Relaxed crystal structures

TmRhSn (P-62m), relaxed in r2SCAN:
{"group": "P-62m", "cell": {"a": 7.55, "c": 3.685}, "sites": [["Tm", "3f", 0.4024, 0, 0], ["Rh", "1a", 0, 0, 0], ["Rh", "2d", "1/3", "2/3", 0.5], ["Sn", "3g", 0.7337, 0, 0.5]]}

Tm6RuTe2 (P-62m), relaxed in r2SCAN:
{"group": "P-62m", "cell": {"a": 8.155, "c": 3.977}, "sites": [["Tm", "3f", 0.389, 0, 0], ["Ru", "1a", 0, 0, 0], ["Te", "2d", "1/3", "2/3", 0.5], ["Tm", "3g", 0.762, 0, 0.5]]}

Tm3NiAl3Si2 (P-62m), relaxed in r2SCAN:
{"group": "P-62m", "cell": {"a": 6.746, "c": 4.113}, "sites": [["Tm", "3f", 0.4069, 0, 0], ["Ni", "1a", 0, 0, 0], ["Si", "2d", "1/3", "2/3", 0.5], ["Al", "3g", 0.7667, 0, 0.5]]}

Tm6AgTe2 (P-62m), relaxed in r2SCAN:
{"group": "P-62m", "cell": {"a": 8.297, "c": 3.947}, "sites": [["Tm", "3f", 0.3996, 0, 0], ["Ag", "1a", 0, 0, 0], ["Te", "2d", "1/3", "2/3", 0.5], ["Tm", "3g", 0.7474, 0, 0.5]]}

Tm6AgTe2 (P-62m), relaxed in PBEsol:
{"group": "P-62m", "cell": {"a": 8.231, "c": 3.861}, "sites": [["Tm", "3f", 0.4002, 0, 0], ["Ag", "1a", 0, 0, 0], ["Te", "2d", "1/3", "2/3", 0.5], ["Tm", "3g", 0.7446, 0, 0.5]]}

Li4Tm3Sb2 (P-62m), relaxed in r2SCAN:
{"group": "P-62m", "cell": {"a": 7.953, "c": 4.251}, "sites": [["Li", "3f", 0.3987, 0, 0], ["Li", "1a", 0, 0, 0], ["Sb", "2d", "1/3", "2/3", 0.5], ["Tm", "3g", 0.7369, 0, 0.5]]}

Tm2HfSb6 (P-62m), relaxed in PBEsol:
{"group": "P-62m", "cell": {"a": 8.247, "c": 3.854}, "sites": [["Sb", "3f", 0.3726, 0, 0], ["Hf", "1a", 0, 0, 0], ["Tm", "2d", "1/3", "2/3", 0.5], ["Sb", "3g", 0.7425, 0, 0.5]]}

Tm6CuSb2 (P-62m), relaxed in r2SCAN:
{"group": "P-62m", "cell": {"a": 8.127, "c": 4.047}, "sites": [["Tm", "3f", 0.4023, 0, 0], ["Cu", "1a", 0, 0, 0], ["Sb", "2d", "1/3", "2/3", 0.5], ["Tm", "3g", 0.7595, 0, 0.5]]}

Tm6GaSb2 (P-62m), relaxed in r2SCAN:
{"group": "P-62m", "cell": {"a": 8.031, "c": 4.222}, "sites": [["Tm", "3f", 0.4045, 0, 0], ["Ga", "1a", 0, 0, 0], ["Sb", "2d", "1/3", "2/3", 0.5], ["Tm", "3g", 0.7566, 0, 0.5]]}

Tm6MgSb2 (P-62m), relaxed in r2SCAN:
{"group": "P-62m", "cell": {"a": 8.278, "c": 4.152}, "sites": [["Tm", "3f", 0.3973, 0, 0], ["Mg", "1a", 0, 0, 0], ["Sb", "2d", "1/3", "2/3", 0.5], ["Tm", "3g", 0.7309, 0, 0.5]]}

Tm6ZnSb2 (P-62m), relaxed in r2SCAN:
{"group": "P-62m", "cell": {"a": 8.07, "c": 4.182}, "sites": [["Tm", "3f", 0.4063, 0, 0], ["Zn", "1a", 0, 0, 0], ["Sb", "2d", "1/3", "2/3", 0.5], ["Tm", "3g", 0.7583, 0, 0.5]]}

Tm6ZnSb2 (P-62m), relaxed in PBEsol:
{"group": "P-62m", "cell": {"a": 8.083, "c": 4.018}, "sites": [["Tm", "3f", 0.3999, 0, 0], ["Zn", "1a", 0, 0, 0], ["Sb", "2d", "1/3", "2/3", 0.5], ["Tm", "3g", 0.7483, 0, 0.5]]}
